Relaxed crystal structures

Y2C2Te (C2/c), relaxed in r2SCAN:
{"group": "C2/c", "cell": {"a": 14.152, "b": 4.143, "c": 7.04, "beta": 101.73}, "sites": [["Y", "8f", 0.1528, 0.1825, 0.1396], ["C", "8f", 0.2302, 0.3732, 0.5363], ["Te", "4e", 0, 0.7086, 0.25]]}

Y4CN (C2/m), relaxed in r2SCAN:
{"group": "C2/m", "cell": {"a": 12.158, "b": 3.569, "c": 6.158, "beta": 99.79}, "sites": [["Y", "4i", 0.1114, 0, 0.3725], ["Y", "4i", 0.6138, 0, 0.8699], ["C", "2a", 0, 0, 0], ["N", "2d", 0, 0.5, 0.5]]}

Y6C3Te2 (R-3m), relaxed in r2SCAN:
{"group": "R-3m", "cell": {"a": 3.795, "c": 60.335}, "sites": [["Y", "6c", 0, 0, 0.3551], ["Y", "6c", 0, 0, 0.4278], ["Y", "6c", 0, 0, 0.1955], ["C", "3a", 0, 0, 0], ["C", "6c", 0, 0, 0.1172], ["Te", "6c", 0, 0, 0.275]]}

Y2W2C3 (C2/m), relaxed in r2SCAN:
{"group": "C2/m", "cell": {"a": 11.831, "b": 3.317, "c": 5.721, "beta": 112.91}, "sites": [["Y", "4i", 0.3902, 0, 0.1811], ["W", "4i", 0.1558, 0, 0.3253], ["C", "2a", 0, 0, 0], ["C", "4i", 0.25, 0, 0.733]]}
